Relaxed point defects in Zr5NbC6 (C2/m)

Each is one defect in a periodic cell, named by the atoms that it adds and removes. Nearby atoms may have rearranged, and its site needn't be the most stable one. Unless it was free, the lattice is the bulk crystal's, which may come from another functional.

One interstitial S atom (C36Nb6SZr30), relaxed in r2SCAN with the lattice free:
73
Lattice="0.0095 -9.943 -0.0077 -8.6569 -4.9633 0.0419 9.6876 -0.0175 -10.9336" pbc="T T T"
Zr 3.874 -9.987 -10.896
Zr 9.619 -6.687 -10.923
Zr 9.593 -3.312 -10.867
C 4.848 -11.599 -9.559
C 7.673 -9.981 -9.579
C 4.848 -8.368 -9.559
C 7.731 -6.65 -9.568
C 7.714 -3.375 -9.565
C 1.961 -13.336 -9.531
C 1.898 -9.979 -9.52
C 1.948 -6.618 -9.529
C 4.767 -4.997 -9.55
Zr 5.793 -6.683 -8.261
Nb 2.914 -4.989 -8.278
Zr 5.776 -3.336 -8.258
Zr 0.01 -13.288 -8.209
Zr 2.899 -11.634 -8.208
Nb 0.016 -10.001 -8.207
Nb 5.766 -9.981 -8.248
Zr 2.912 -8.34 -8.231
Zr -0.004 -6.648 -8.191
C -1.938 -13.31 -6.867
C 0.965 -11.616 -6.866
C -1.801 -9.984 -6.913
C 3.894 -9.988 -6.882
C 0.974 -8.333 -6.86
C 3.872 -6.66 -6.929
C -1.936 -6.624 -6.85
C 3.843 -3.368 -6.904
C 0.995 -5.004 -6.846
Zr 2.035 -6.718 -5.661
Zr 4.993 -5.026 -5.658
Zr -0.994 -8.398 -5.554
Zr -1.053 -4.915 -5.552
Zr -0.941 -11.651 -5.463
Zr 1.928 -9.98 -5.486
Zr 4.815 -8.33 -5.512
Zr 1.899 -3.306 -5.534
Zr 4.797 -1.701 -5.511
C 3.283 -5.036 -4.475
C -2.861 -11.603 -4.087
C -0.04 -9.975 -4.094
C -2.864 -8.334 -4.08
C 2.894 -8.349 -4.105
S 0.017 -6.606 -4.069
C -2.968 -5 -4.072
C 2.878 -1.672 -4.096
C -0.047 -3.345 -4.048
C 2.297 -4.971 -3.688
Zr -4.8 -11.664 -2.701
Nb -1.94 -9.976 -2.733
Zr 0.983 -8.42 -2.666
Zr -4.821 -8.291 -2.713
Zr -2.094 -6.673 -2.664
Nb -4.855 -4.999 -2.738
Zr -1.992 -3.324 -2.723
Zr 0.912 -1.674 -2.738
Nb 0.762 -4.817 -2.395
C -3.862 -9.973 -1.41
C -1.027 -8.353 -1.409
C -3.934 -6.634 -1.384
C -6.739 -5.005 -1.361
C -3.928 -3.357 -1.391
C -1.051 -1.626 -1.39
C -6.818 -11.589 -1.323
C -6.839 -8.304 -1.301
C -1.075 -4.989 -1.32
Zr -5.813 -13.269 0.005
Zr -2.93 -11.619 -0.011
Zr -0.06 -9.973 -0.014
Zr -2.94 -8.319 0.004
Zr -5.826 -6.657 0.006
Zr -2.972 -4.993 0.007
